Relaxed structures from a DFT study of S at the coincidence interface of Ir(111) with TiN(001)

They can include metastable forms and reference structures, such as a clean host or a free molecule. Learned potentials proposed many of the starting structures, and made any amorphous part.

A periodic cell (Ir95N44STi44), relaxed in r2SCAN with the first 38 atoms held:
184
Lattice="-2.7187 9.4178 0 -10.8748 0 0 0.2571 1.3973 22.3014" pbc="T T T"
N -5.937 3.401 18.472
N -7.629 5.966 18.516
N -6.96 10.257 18.512
N -11.836 6.86 18.606
N -2.69 9.404 18.612
N -8.371 1.734 18.723
N -9.361 8.602 18.7
Ti -6.284 1.342 18.767
Ti -10.405 1.964 18.813
N -1.811 2.458 18.809
Ti -3.92 2.897 18.772
Ti -7.946 3.894 18.773
N -10.057 4.355 18.791
Ti -1.383 4.905 18.84
N -3.48 5.051 18.765
Ti -5.589 5.459 18.767
Ti -9.641 6.406 18.839
Ti -3.129 7.415 18.84
N -5.197 7.61 18.753
Ti -7.311 8.134 18.844
Ti -11.398 8.884 18.81
Ti -4.929 9.83 18.854
Ir -3.888 4.589 20.838
Ir -7.953 2.192 20.867
Ir -2.466 2.212 20.887
Ir -9.377 4.56 20.905
Ir -5.247 6.966 20.889
Ir -9.305 9.245 20.907
Ir -5.199 2.216 21.119
Ir -6.604 4.586 21.119
Ir -7.972 6.931 21.127
Ir -6.56 9.273 21.144
Ir -10.712 6.916 21.18
Ir -2.5 6.92 21.243
Ir -12.048 9.262 21.243
Ir -3.856 9.263 21.194
Ir -10.679 2.202 21.27
Ir -1.155 4.558 21.277
Ir -9.615 9.408 0.936
Ir -8.262 2.346 0.955
Ir -5.51 2.375 0.986
Ir -2.811 2.352 1.039
Ir -9.614 4.701 1.03
Ir -6.866 4.72 0.994
Ir -4.177 4.72 1.009
Ir -8.247 7.065 1.014
Ir -5.515 7.09 1.039
Ir -6.87 9.458 1.01
Ir -10.94 2.369 1.128
Ir -1.426 4.704 1.139
Ir -10.951 7.085 1.086
Ir -2.787 7.055 1.129
Ir -12.306 9.444 1.105
Ir -4.159 9.423 1.091
Ir -6.881 1.572 3.214
Ir -4.185 1.571 3.235
Ir -8.228 3.924 3.216
Ir -5.533 3.929 3.224
Ir -6.886 6.287 3.216
Ir -8.243 8.641 3.203
Ir -9.576 1.581 3.299
Ir -1.444 1.568 3.267
Ir -10.926 3.936 3.309
Ir -2.818 3.916 3.258
Ir -12.291 6.282 3.294
Ir -9.583 6.287 3.26
Ir -4.179 6.273 3.252
Ir -10.936 8.647 3.269
Ir -5.539 8.636 3.254
Ir -2.783 8.635 3.276
Ir -2.801 0.779 5.441
Ir -4.168 3.119 5.442
Ir -5.534 5.481 5.432
Ir -2.786 5.487 5.439
Ir -4.152 7.843 5.429
Ir -10.935 0.791 5.467
Ir -8.219 0.788 5.513
Ir -5.527 0.781 5.494
Ir -9.564 3.15 5.513
Ir -6.885 3.127 5.48
Ir -1.429 3.14 5.461
Ir -10.931 5.505 5.523
Ir -8.239 5.483 5.482
Ir -9.59 7.848 5.498
Ir -12.291 7.858 5.499
Ir -6.894 7.855 5.464
Ir -2.777 2.335 7.623
Ir -10.932 2.368 7.642
Ir -4.158 4.697 7.597
Ir -1.435 4.713 7.648
Ir -5.506 7.037 7.601
Ir -2.811 7.063 7.639
Ir -4.133 9.405 7.624
Ir -5.522 2.371 7.685
Ir -6.88 4.7 7.677
Ir -8.23 7.041 7.678
Ir -12.304 9.416 7.716
Ir -9.604 9.422 7.718
Ir -6.835 9.395 7.692
Ir -8.201 2.352 7.818
Ir -9.558 4.726 7.819
Ir -10.94 7.077 7.806
Ir -1.4 1.609 9.81
Ir -2.797 3.909 9.846
Ir -5.508 3.954 9.845
Ir -4.15 6.226 9.786
Ir -6.854 6.293 9.846
Ir -9.66 1.537 9.9
Ir -4.135 1.627 9.89
Ir -11.021 3.88 9.868
Ir -1.542 6.252 9.863
Ir -8.429 8.563 9.887
Ir -2.943 8.596 9.855
S -6.19 8.827 9.947
Ir -6.871 1.542 10.186
Ir -8.269 3.898 10.242
Ir -11.145 8.618 10.239
Ir -9.699 6.229 10.267
Ti -5.091 7.588 11.887
Ti -1.753 2.682 12.121
Ti -3.439 5.142 12.131
Ti -2.823 9.548 12.244
N -6.336 1.289 12.324
Ti -8.482 1.748 12.274
Ti -5.85 3.321 12.269
Ti -10.198 4.271 12.29
Ti -7.598 6.051 12.299
Ti -11.919 6.87 12.294
Ti -9.397 8.584 12.28
N -11.492 8.974 12.349
N -8.046 3.865 12.367
N -9.739 6.419 12.383
Ti -6.823 10.124 12.4
N -5.501 5.602 12.549
N -7.198 8.081 12.528
N -4.826 9.807 12.497
N -10.569 2.211 12.562
N -3.824 3.029 12.569
N -1.375 4.72 12.597
N -3.106 7.241 12.561
N -5.93 3.418 14.427
Ti -8.058 3.881 14.443
N -7.644 5.975 14.445
N -9.389 8.56 14.444
N -6.907 10.263 14.45
Ti -6.334 1.278 14.451
N -8.416 1.717 14.45
Ti -10.535 2.127 14.533
Ti -3.757 2.961 14.482
N -10.136 4.298 14.523
Ti -1.358 4.754 14.542
Ti -5.519 5.524 14.459
Ti -9.761 6.43 14.464
N -11.869 6.852 14.471
Ti -3.11 7.317 14.49
Ti -7.248 8.086 14.485
Ti -11.516 8.969 14.473
N -2.719 9.42 14.463
Ti -4.796 9.828 14.504
N -1.737 2.556 14.584
N -3.447 5.124 14.587
N -5.169 7.692 14.596
Ti -5.928 3.383 16.537
N -6.313 1.278 16.576
Ti -8.394 1.702 16.578
N -3.821 2.986 16.637
N -8.038 3.838 16.576
N -5.538 5.554 16.633
Ti -7.666 6.031 16.577
N -9.745 6.429 16.605
Ti -11.827 6.879 16.613
N -7.281 8.115 16.639
Ti -9.374 8.597 16.566
N -11.471 8.993 16.607
Ti -2.733 9.413 16.623
Ti -6.916 10.204 16.564
N -10.509 2.151 16.698
Ti -1.723 2.568 16.744
Ti -10.137 4.256 16.684
N -1.346 4.687 16.72
Ti -3.448 5.137 16.689
N -3.094 7.26 16.682
Ti -5.181 7.667 16.668
N -4.819 9.814 16.668

A periodic cell (Ir95N44STi44), relaxed in r2SCAN with the first 38 atoms held:
184
Lattice="-2.7187 9.4178 0 -10.8748 0 0 0.2571 1.3973 22.3014" pbc="T T T"
N -5.937 3.401 18.472
N -7.629 5.966 18.516
N -6.96 10.257 18.512
N -11.836 6.86 18.606
N -2.69 9.404 18.612
N -8.371 1.734 18.723
N -9.361 8.602 18.7
Ti -6.284 1.342 18.767
Ti -10.405 1.964 18.813
N -1.811 2.458 18.809
Ti -3.92 2.897 18.772
Ti -7.946 3.894 18.773
N -10.057 4.355 18.791
Ti -1.383 4.905 18.84
N -3.48 5.051 18.765
Ti -5.589 5.459 18.767
Ti -9.641 6.406 18.839
Ti -3.129 7.415 18.84
N -5.197 7.61 18.753
Ti -7.311 8.134 18.844
Ti -11.398 8.884 18.81
Ti -4.929 9.83 18.854
Ir -3.888 4.589 20.838
Ir -7.953 2.192 20.867
Ir -2.466 2.212 20.887
Ir -9.377 4.56 20.905
Ir -5.247 6.966 20.889
Ir -9.305 9.245 20.907
Ir -5.199 2.216 21.119
Ir -6.604 4.586 21.119
Ir -7.972 6.931 21.127
Ir -6.56 9.273 21.144
Ir -10.712 6.916 21.18
Ir -2.5 6.92 21.243
Ir -12.048 9.262 21.243
Ir -3.856 9.263 21.194
Ir -10.679 2.202 21.27
Ir -1.155 4.558 21.277
Ir -8.269 2.353 0.938
Ir -9.618 9.415 0.93
Ir -5.512 2.385 0.977
Ir -2.817 2.363 1.034
Ir -9.618 4.71 1.033
Ir -6.868 4.726 0.985
Ir -4.182 4.73 1.002
Ir -8.253 7.073 1.003
Ir -5.523 7.099 1.041
Ir -6.871 9.468 0.999
Ir -10.939 2.375 1.114
Ir -1.43 4.709 1.132
Ir -10.956 7.093 1.079
Ir -2.785 7.06 1.131
Ir -4.164 9.433 1.081
Ir -12.309 9.456 1.106
Ir -6.884 1.586 3.199
Ir -4.19 1.59 3.228
Ir -8.232 3.934 3.209
Ir -5.539 3.938 3.207
Ir -9.589 6.297 3.244
Ir -6.888 6.296 3.199
Ir -4.192 6.285 3.246
Ir -8.25 8.655 3.192
Ir -5.543 8.654 3.24
Ir -9.572 1.592 3.281
Ir -1.446 1.585 3.255
Ir -10.929 3.943 3.299
Ir -2.826 3.931 3.252
Ir -12.309 6.297 3.278
Ir -10.94 8.657 3.264
Ir -2.795 8.651 3.264
Ir -2.809 0.808 5.422
Ir -4.192 3.155 5.438
Ir -8.251 5.495 5.446
Ir -5.561 5.511 5.439
Ir -2.805 5.51 5.426
Ir -6.903 7.879 5.428
Ir -4.166 7.859 5.417
Ir -10.944 0.815 5.456
Ir -8.229 0.804 5.51
Ir -5.556 0.811 5.459
Ir -9.583 3.171 5.513
Ir -6.922 3.16 5.487
Ir -1.427 3.163 5.454
Ir -10.954 5.51 5.478
Ir -12.312 7.882 5.473
Ir -9.6 7.852 5.469
Ir -10.951 2.383 7.636
Ir -2.8 2.365 7.616
Ir -4.189 4.73 7.609
Ir -1.515 4.718 7.619
Ir -8.209 7.098 7.635
Ir -5.54 7.107 7.6
Ir -2.813 7.083 7.616
Ir -4.169 9.423 7.605
Ir -6.889 9.47 7.613
Ir -5.538 2.379 7.681
Ir -6.885 4.697 7.692
Ir -11.003 7.086 7.697
Ir -12.321 9.455 7.691
Ir -8.212 2.361 7.795
Ir -9.6 9.434 7.783
S -9.622 5.416 8.411
Ir -4.127 1.557 9.828
Ir -1.413 1.588 9.821
Ir -10.971 3.923 9.826
Ir -5.459 3.939 9.85
Ir -2.776 3.927 9.836
Ir -4.173 6.298 9.818
Ir -5.554 8.633 9.811
Ir -2.856 8.648 9.842
Ir -9.621 1.566 9.876
Ir -6.838 6.291 9.864
Ir -1.524 6.278 9.866
Ir -8.217 8.617 9.906
Ir -6.802 1.524 10.2
Ir -11.024 8.648 10.201
Ir -8.147 3.851 10.355
Ir -9.605 6.214 10.493
Ti -1.74 2.675 12.1
Ti -3.431 5.127 12.104
Ti -5.122 7.572 12.113
N -6.324 1.285 12.335
Ti -8.465 1.708 12.292
Ti -5.834 3.335 12.29
Ti -7.593 5.995 12.337
Ti -11.921 6.885 12.301
Ti -9.357 8.55 12.287
N -11.469 8.956 12.343
Ti -2.793 9.552 12.271
Ti -6.796 10.093 12.257
N -8.055 3.844 12.432
Ti -10.206 4.228 12.353
N -9.752 6.451 12.54
N -7.219 8.047 12.537
N -4.797 9.825 12.538
N -10.562 2.203 12.569
N -3.807 3.004 12.56
N -1.365 4.696 12.607
N -5.51 5.536 12.569
N -3.076 7.224 12.578
Ti -6.304 1.273 14.448
N -5.913 3.4 14.44
N -6.9 10.248 14.436
N -8.406 1.701 14.461
Ti -3.752 2.929 14.477
Ti -8.052 3.844 14.463
N -10.136 4.284 14.549
Ti -5.497 5.496 14.49
N -7.636 5.963 14.477
Ti -9.762 6.413 14.482
N -11.865 6.843 14.497
Ti -3.097 7.317 14.504
Ti -7.246 8.123 14.488
N -9.379 8.565 14.466
Ti -11.491 8.969 14.498
N -2.709 9.412 14.47
Ti -4.797 9.834 14.504
Ti -10.532 2.113 14.557
N -1.732 2.547 14.6
Ti -1.369 4.749 14.557
N -3.442 5.112 14.596
N -5.161 7.683 14.557
Ti -5.92 3.377 16.545
N -6.304 1.271 16.575
Ti -8.391 1.687 16.587
N -3.817 2.976 16.639
N -8.034 3.832 16.585
N -5.536 5.551 16.637
Ti -7.651 6.035 16.589
N -9.741 6.432 16.628
Ti -11.832 6.887 16.625
N -7.275 8.111 16.64
Ti -9.367 8.59 16.588
N -11.467 8.99 16.621
Ti -2.728 9.415 16.625
Ti -6.907 10.203 16.582
N -10.506 2.147 16.706
Ti -1.722 2.559 16.749
Ti -10.138 4.245 16.696
N -1.345 4.681 16.728
Ti -3.442 5.126 16.697
N -3.089 7.256 16.684
Ti -5.179 7.665 16.667
N -4.818 9.811 16.677

A periodic cell (Ir95N44STi44), relaxed in r2SCAN with the first 38 atoms held:
184
Lattice="-2.7187 9.4178 0 -10.8748 0 0 0.2571 1.3973 22.3014" pbc="T T T"
N -5.937 3.401 18.472
N -7.629 5.966 18.516
N -6.96 10.257 18.512
N -11.836 6.86 18.606
N -2.69 9.404 18.612
N -8.371 1.734 18.723
N -9.361 8.602 18.7
Ti -6.284 1.342 18.767
Ti -10.405 1.964 18.813
N -1.811 2.458 18.809
Ti -3.92 2.897 18.772
Ti -7.946 3.894 18.773
N -10.057 4.355 18.791
Ti -1.383 4.905 18.84
N -3.48 5.051 18.765
Ti -5.589 5.459 18.767
Ti -9.641 6.406 18.839
Ti -3.129 7.415 18.84
N -5.197 7.61 18.753
Ti -7.311 8.134 18.844
Ti -11.398 8.884 18.81
Ti -4.929 9.83 18.854
Ir -3.888 4.589 20.838
Ir -7.953 2.192 20.867
Ir -2.466 2.212 20.887
Ir -9.377 4.56 20.905
Ir -5.247 6.966 20.889
Ir -9.305 9.245 20.907
Ir -5.199 2.216 21.119
Ir -6.604 4.586 21.119
Ir -7.972 6.931 21.127
Ir -6.56 9.273 21.144
Ir -10.712 6.916 21.18
Ir -2.5 6.92 21.243
Ir -12.048 9.262 21.243
Ir -3.856 9.263 21.194
Ir -10.679 2.202 21.27
Ir -1.155 4.558 21.277
Ir -8.261 2.357 0.945
Ir -9.615 9.418 0.935
Ir -5.503 2.387 0.977
Ir -2.807 2.363 1.04
Ir -9.612 4.718 1.03
Ir -6.848 4.737 0.978
Ir -4.162 4.731 1.033
Ir -8.246 7.077 1.012
Ir -5.512 7.102 1.042
Ir -6.863 9.469 1.004
Ir -10.933 2.38 1.122
Ir -1.419 4.713 1.139
Ir -10.95 7.098 1.088
Ir -2.782 7.074 1.14
Ir -4.154 9.432 1.089
Ir -12.303 9.455 1.108
Ir -6.881 1.587 3.205
Ir -4.18 1.588 3.234
Ir -8.22 3.945 3.197
Ir -5.542 3.937 3.216
Ir -2.824 3.936 3.25
Ir -6.887 6.298 3.214
Ir -8.244 8.658 3.202
Ir -5.539 8.654 3.248
Ir -9.567 1.6 3.294
Ir -1.436 1.583 3.264
Ir -10.921 3.949 3.305
Ir -12.289 6.293 3.3
Ir -9.582 6.306 3.264
Ir -4.184 6.288 3.259
Ir -2.784 8.642 3.278
Ir -10.936 8.664 3.277
Ir -2.789 0.811 5.445
Ir -4.173 3.158 5.445
Ir -1.467 3.168 5.442
Ir -5.539 5.507 5.444
Ir -2.792 5.513 5.444
Ir -4.156 7.867 5.434
Ir -8.236 0.802 5.529
Ir -5.55 0.817 5.465
Ir -0.073 0.789 5.471
Ir -9.593 3.159 5.485
Ir -6.894 3.158 5.47
Ir -10.943 5.527 5.523
Ir -8.237 5.518 5.483
Ir -12.297 7.877 5.508
Ir -9.596 7.873 5.508
Ir -6.902 7.878 5.45
Ir -2.788 2.358 7.631
S -10.414 2.784 7.576
Ir -4.154 4.736 7.614
Ir -1.457 4.731 7.645
Ir -5.535 7.087 7.609
Ir -2.8 7.088 7.641
Ir -4.165 9.412 7.617
Ir -6.875 9.478 7.621
Ir -5.504 2.394 7.664
Ir -6.858 4.743 7.675
Ir -8.212 7.121 7.691
Ir -12.311 9.412 7.726
Ir -10.923 7.109 7.813
Ir -9.583 9.442 7.771
Ir -8.151 2.347 7.916
Ir -9.537 4.854 7.908
Ir -4.151 1.56 9.833
Ir -1.438 1.585 9.832
Ir -2.775 3.916 9.817
Ir -4.186 6.291 9.824
Ir -5.566 8.624 9.818
Ir -2.883 8.66 9.849
Ir -11.026 3.874 9.908
Ir -5.481 3.943 9.852
Ir -6.862 6.295 9.867
Ir -1.532 6.27 9.872
Ir -8.222 8.643 9.916
Ir -9.683 1.547 9.96
Ir -6.823 1.553 10.214
Ir -11.051 8.634 10.19
Ir -8.266 3.89 10.293
Ir -9.64 6.277 10.287
Ti -1.75 2.653 12.13
Ti -3.437 5.122 12.099
Ti -5.132 7.565 12.12
N -6.324 1.276 12.334
Ti -8.473 1.694 12.277
Ti -5.841 3.332 12.275
Ti -10.221 4.239 12.296
Ti -7.62 5.979 12.289
Ti -11.924 6.872 12.299
Ti -9.366 8.539 12.275
N -11.472 8.95 12.34
Ti -2.802 9.524 12.318
Ti -6.81 10.085 12.256
N -8.057 3.842 12.389
N -9.751 6.403 12.394
N -7.229 8.043 12.525
N -4.806 9.813 12.539
N -10.56 2.18 12.558
N -3.816 2.998 12.553
N -1.382 4.697 12.601
N -5.517 5.527 12.561
N -3.086 7.222 12.576
Ti -6.308 1.263 14.437
N -5.923 3.395 14.433
Ti -8.061 3.844 14.447
N -9.384 8.545 14.441
N -6.908 10.241 14.434
N -8.408 1.696 14.452
Ti -10.537 2.116 14.545
Ti -3.763 2.935 14.473
N -10.138 4.279 14.527
Ti -1.367 4.737 14.545
Ti -5.515 5.502 14.477
N -7.651 5.956 14.452
Ti -9.761 6.402 14.463
N -11.862 6.836 14.478
Ti -3.096 7.3 14.504
Ti -7.267 8.105 14.473
Ti -11.488 8.959 14.486
N -2.715 9.404 14.475
Ti -4.808 9.825 14.505
N -1.736 2.542 14.586
N -3.449 5.108 14.592
N -5.169 7.673 14.552
Ti -5.927 3.375 16.541
N -6.308 1.269 16.57
Ti -8.393 1.689 16.58
N -3.82 2.973 16.635
N -8.037 3.831 16.578
N -5.539 5.547 16.633
Ti -7.661 6.024 16.579
N -9.744 6.423 16.607
Ti -11.826 6.876 16.614
N -7.278 8.107 16.634
Ti -9.373 8.582 16.57
N -11.468 8.986 16.616
Ti -2.726 9.407 16.616
Ti -6.912 10.199 16.578
N -10.507 2.144 16.7
Ti -1.724 2.557 16.744
Ti -10.134 4.248 16.684
N -1.347 4.679 16.722
Ti -3.447 5.126 16.692
N -3.092 7.252 16.684
Ti -5.186 7.662 16.663
N -4.822 9.807 16.674

A periodic cell (Ir96N44STi44), relaxed in r2SCAN with the first 38 atoms held:
185
Lattice="-2.7187 9.4178 0 -10.8748 0 0 0.2571 1.3973 22.3014" pbc="T T T"
N -5.937 3.401 18.472
N -7.629 5.966 18.516
N -6.96 10.257 18.512
N -11.836 6.86 18.606
N -2.69 9.404 18.612
N -8.371 1.734 18.723
N -9.361 8.602 18.7
Ti -6.284 1.342 18.767
Ti -10.405 1.964 18.813
N -1.811 2.458 18.809
Ti -3.92 2.897 18.772
Ti -7.946 3.894 18.773
N -10.057 4.355 18.791
Ti -1.383 4.905 18.84
N -3.48 5.051 18.765
Ti -5.589 5.459 18.767
Ti -9.641 6.406 18.839
Ti -3.129 7.415 18.84
N -5.197 7.61 18.753
Ti -7.311 8.134 18.844
Ti -11.398 8.884 18.81
Ti -4.929 9.83 18.854
Ir -3.888 4.589 20.838
Ir -7.953 2.192 20.867
Ir -2.466 2.212 20.887
Ir -9.377 4.56 20.905
Ir -5.247 6.966 20.889
Ir -9.305 9.245 20.907
Ir -5.199 2.216 21.119
Ir -6.604 4.586 21.119
Ir -7.972 6.931 21.127
Ir -6.56 9.273 21.144
Ir -10.712 6.916 21.18
Ir -2.5 6.92 21.243
Ir -12.048 9.262 21.243
Ir -3.856 9.263 21.194
Ir -10.679 2.202 21.27
Ir -1.155 4.558 21.277
Ir -8.252 2.352 0.94
Ir -9.601 9.41 0.926
Ir -5.487 2.386 0.964
Ir -2.794 2.356 1.037
Ir -9.601 4.704 1.025
Ir -6.849 4.726 0.981
Ir -4.162 4.728 1.002
Ir -8.233 7.069 1.005
Ir -5.501 7.094 1.035
Ir -6.85 9.464 0.991
Ir -10.927 2.37 1.115
Ir -1.411 4.709 1.131
Ir -10.937 7.089 1.072
Ir -2.773 7.058 1.124
Ir -4.145 9.427 1.081
Ir -12.292 9.45 1.092
Ir -6.857 1.584 3.174
Ir -4.16 1.582 3.212
Ir -8.203 3.934 3.209
Ir -5.51 3.928 3.199
Ir -2.802 3.925 3.245
Ir -9.56 6.289 3.238
Ir -6.862 6.286 3.203
Ir -4.161 6.276 3.246
Ir -8.218 8.649 3.185
Ir -5.519 8.638 3.239
Ir -10.918 8.653 3.245
Ir -9.543 1.59 3.272
Ir -1.423 1.575 3.253
Ir -10.903 3.936 3.295
Ir -12.271 6.282 3.28
Ir -2.765 8.639 3.26
Ir -10.916 0.807 5.444
Ir -5.5 0.802 5.421
Ir -2.784 0.793 5.421
Ir -4.146 3.143 5.431
Ir -1.411 3.147 5.439
Ir -5.514 5.492 5.433
Ir -2.767 5.497 5.428
Ir -9.556 7.858 5.428
Ir -6.872 7.871 5.441
Ir -4.13 7.855 5.408
Ir -8.208 0.8 5.469
Ir -9.547 3.15 5.495
Ir -6.861 3.136 5.461
Ir -10.899 5.496 5.487
Ir -8.215 5.484 5.471
Ir -12.275 7.879 5.461
Ir -10.92 2.377 7.636
Ir -2.767 2.356 7.608
Ir -4.123 4.711 7.6
Ir -1.409 4.716 7.633
Ir -5.487 7.077 7.586
Ir -2.768 7.066 7.61
Ir -4.121 9.41 7.579
Ir -9.55 9.519 7.64
Ir -5.475 2.358 7.664
Ir -6.837 4.69 7.671
Ir -10.972 7.05 7.655
Ir -8.147 7.028 7.659
Ir -12.275 9.435 7.727
Ir -6.859 9.426 7.678
Ir -8.188 2.378 7.79
Ir -9.53 4.724 7.834
S -9.625 8.008 9.267
Ir -4.066 1.57 9.836
Ir -1.39 1.555 9.808
Ir -5.418 3.892 9.839
Ir -2.739 3.908 9.834
Ir -4.122 6.249 9.82
Ir -5.397 8.579 9.768
Ir -2.882 8.62 9.816
Ir -9.627 1.603 9.878
Ir -11.001 3.869 9.875
Ir -6.754 6.199 9.866
Ir -12.352 6.252 9.86
Ir -8.131 3.811 10.243
Ir -6.743 1.451 10.3
Ir -9.573 6.007 10.347
Ir -7.829 8.591 10.433
Ir -11.296 8.746 10.479
Ti -1.749 2.662 12.114
Ti -3.454 5.084 12.102
Ti -5.092 7.531 12.147
Ti -8.483 1.78 12.318
Ti -5.9 3.383 12.297
Ti -7.644 5.947 12.287
Ti -4.074 0.815 12.372
N -6.379 1.325 12.388
N -8.05 3.847 12.392
Ti -10.233 4.229 12.385
Ti -11.968 6.801 12.361
N -7.296 8.128 12.404
Ti -2.802 9.583 12.351
N -9.785 6.429 12.455
Ti -9.458 8.529 12.492
N -11.53 8.99 12.478
N -4.825 9.871 12.546
N -10.58 2.195 12.589
N -3.82 2.985 12.571
N -1.402 4.703 12.621
N -5.523 5.524 12.561
N -3.1 7.197 12.583
N -5.935 3.412 14.445
N -7.661 5.976 14.445
Ti -6.327 1.301 14.459
N -8.429 1.723 14.491
Ti -3.777 2.97 14.505
Ti -8.06 3.868 14.503
N -10.155 4.283 14.547
Ti -5.534 5.52 14.492
Ti -9.777 6.381 14.511
N -11.884 6.83 14.512
Ti -3.126 7.291 14.528
N -5.19 7.683 14.514
Ti -7.262 8.098 14.459
N -9.403 8.556 14.498
Ti -11.543 8.976 14.514
N -2.74 9.418 14.488
Ti -4.809 9.833 14.53
N -6.923 10.265 14.462
Ti -10.553 2.142 14.585
N -1.745 2.558 14.618
Ti -1.38 4.727 14.582
N -3.465 5.109 14.606
Ti -5.936 3.388 16.549
N -6.318 1.278 16.581
Ti -8.4 1.705 16.608
N -3.825 2.98 16.648
N -8.04 3.838 16.601
N -5.547 5.552 16.637
Ti -7.66 6.029 16.582
N -9.749 6.425 16.63
Ti -11.852 6.874 16.63
N -7.285 8.116 16.605
Ti -9.38 8.582 16.566
N -11.48 8.991 16.633
Ti -2.743 9.41 16.626
Ti -6.91 10.201 16.577
N -10.515 2.149 16.719
Ti -10.136 4.263 16.691
N -1.359 4.684 16.738
Ti -3.455 5.131 16.703
N -3.102 7.255 16.69
Ti -5.195 7.661 16.66
N -4.831 9.812 16.68
Ti -1.732 2.564 16.758

A periodic cell (Ir95N44STi44), relaxed in r2SCAN with the first 38 atoms held:
184
Lattice="-2.7187 9.4178 0 -10.8748 0 0 0.2571 1.3973 22.3014" pbc="T T T"
N -5.937 3.401 18.472
N -7.629 5.966 18.516
N -6.96 10.257 18.512
N -11.836 6.86 18.606
N -2.69 9.404 18.612
N -8.371 1.734 18.723
N -9.361 8.602 18.7
Ti -6.284 1.342 18.767
Ti -10.405 1.964 18.813
N -1.811 2.458 18.809
Ti -3.92 2.897 18.772
Ti -7.946 3.894 18.773
N -10.057 4.355 18.791
Ti -1.383 4.905 18.84
N -3.48 5.051 18.765
Ti -5.589 5.459 18.767
Ti -9.641 6.406 18.839
Ti -3.129 7.415 18.84
N -5.197 7.61 18.753
Ti -7.311 8.134 18.844
Ti -11.398 8.884 18.81
Ti -4.929 9.83 18.854
Ir -3.888 4.589 20.838
Ir -7.953 2.192 20.867
Ir -2.466 2.212 20.887
Ir -9.377 4.56 20.905
Ir -5.247 6.966 20.889
Ir -9.305 9.245 20.907
Ir -5.199 2.216 21.119
Ir -6.604 4.586 21.119
Ir -7.972 6.931 21.127
Ir -6.56 9.273 21.144
Ir -10.712 6.916 21.18
Ir -2.5 6.92 21.243
Ir -12.048 9.262 21.243
Ir -3.856 9.263 21.194
Ir -10.679 2.202 21.27
Ir -1.155 4.558 21.277
Ir -8.274 2.346 0.95
Ir -9.625 9.405 0.934
Ir -5.517 2.376 0.982
Ir -2.819 2.354 1.042
Ir -9.623 4.704 1.041
Ir -6.877 4.718 0.998
Ir -4.185 4.722 1.009
Ir -8.256 7.064 1.017
Ir -5.522 7.088 1.045
Ir -6.878 9.455 1.008
Ir -10.947 2.367 1.13
Ir -1.434 4.703 1.145
Ir -10.96 7.083 1.099
Ir -2.795 7.052 1.14
Ir -12.316 9.439 1.114
Ir -4.165 9.421 1.093
Ir -6.895 1.573 3.205
Ir -4.194 1.575 3.236
Ir -8.24 3.922 3.225
Ir -5.546 3.923 3.218
Ir -6.898 6.28 3.22
Ir -8.26 8.646 3.216
Ir -9.582 1.582 3.3
Ir -1.454 1.569 3.269
Ir -10.934 3.932 3.316
Ir -2.829 3.917 3.264
Ir -12.305 6.276 3.308
Ir -9.594 6.285 3.273
Ir -4.193 6.269 3.266
Ir -10.952 8.645 3.284
Ir -5.552 8.634 3.254
Ir -2.798 8.636 3.286
Ir -5.561 0.787 5.448
Ir -2.819 0.784 5.434
Ir -5.554 5.486 5.448
Ir -4.172 7.841 5.44
Ir -8.239 0.788 5.527
Ir -0.08 0.795 5.479
Ir -9.585 3.143 5.537
Ir -6.906 3.138 5.497
Ir -4.193 3.135 5.455
Ir -1.445 3.143 5.466
Ir -10.945 5.499 5.543
Ir -8.249 5.476 5.521
Ir -2.809 5.483 5.459
Ir -9.614 7.844 5.507
Ir -6.919 7.841 5.46
Ir -12.309 7.854 5.506
Ir -2.833 2.349 7.642
Ir -4.164 4.697 7.631
Ir -5.545 7.066 7.611
Ir -2.818 7.06 7.637
Ir -6.912 9.428 7.607
Ir -4.181 9.402 7.62
Ir -5.542 2.309 7.668
Ir -10.969 2.354 7.671
Ir -1.458 4.705 7.66
Ir -8.271 7.066 7.698
Ir -12.329 9.412 7.712
Ir -8.214 2.341 7.84
Ir -9.58 4.713 7.832
Ir -6.873 4.658 7.765
Ir -10.961 7.069 7.811
Ir -9.62 9.407 7.77
Ir -4.155 1.507 9.806
S -5.633 4.454 9.822
Ir -4.194 6.299 9.849
Ir -5.585 8.637 9.829
Ir -9.671 1.507 9.909
Ir -1.471 1.553 9.859
Ir -11.059 3.887 9.894
Ir -2.763 3.885 9.864
Ir -1.567 6.247 9.879
Ir -6.935 6.356 9.888
Ir -8.266 8.64 9.902
Ir -2.899 8.626 9.859
Ir -6.874 1.498 10.192
Ir -11.083 8.603 10.199
Ir -8.383 3.835 10.277
Ir -9.685 6.25 10.252
Ti -5.115 7.588 12.136
Ti -1.717 2.679 12.168
Ti -3.364 5.175 12.187
Ti -6.799 10.09 12.242
N -6.338 1.307 12.303
Ti -8.474 1.758 12.278
Ti -5.843 3.384 12.346
Ti -10.192 4.27 12.319
Ti -7.636 6.008 12.323
Ti -11.884 6.882 12.306
Ti -9.369 8.57 12.259
N -11.467 8.969 12.339
Ti -2.779 9.544 12.265
N -8.029 3.872 12.367
N -9.735 6.42 12.387
N -3.833 3.043 12.468
N -5.504 5.508 12.532
N -7.224 8.077 12.528
N -4.793 9.822 12.543
N -10.546 2.208 12.571
N -1.349 4.726 12.606
N -3.065 7.258 12.578
Ti -6.301 1.274 14.412
N -5.916 3.402 14.399
N -7.643 5.98 14.449
N -9.379 8.564 14.439
N -6.902 10.266 14.42
N -8.404 1.715 14.454
Ti -10.528 2.128 14.545
Ti -3.764 2.95 14.453
Ti -8.055 3.853 14.453
N -10.126 4.296 14.531
Ti -5.508 5.554 14.472
Ti -9.755 6.429 14.483
N -11.849 6.856 14.478
Ti -3.076 7.317 14.506
N -5.161 7.683 14.539
Ti -7.265 8.12 14.473
Ti -11.486 8.982 14.484
N -2.704 9.424 14.473
Ti -4.798 9.842 14.496
N -1.731 2.561 14.563
Ti -1.353 4.748 14.557
N -3.435 5.128 14.561
Ti -5.916 3.4 16.519
N -6.304 1.276 16.56
Ti -8.384 1.7 16.582
N -3.817 2.984 16.613
N -8.033 3.841 16.579
N -5.535 5.55 16.624
Ti -7.656 6.026 16.573
N -9.74 6.432 16.613
Ti -11.823 6.884 16.613
N -7.275 8.119 16.634
Ti -9.367 8.59 16.572
N -11.464 8.996 16.613
Ti -2.727 9.413 16.624
Ti -6.912 10.214 16.573
N -10.504 2.15 16.699
Ti -1.728 2.562 16.737
Ti -10.129 4.26 16.682
N -1.344 4.686 16.722
Ti -3.447 5.13 16.679
N -3.09 7.262 16.682
Ti -5.183 7.673 16.659
N -4.82 9.816 16.669
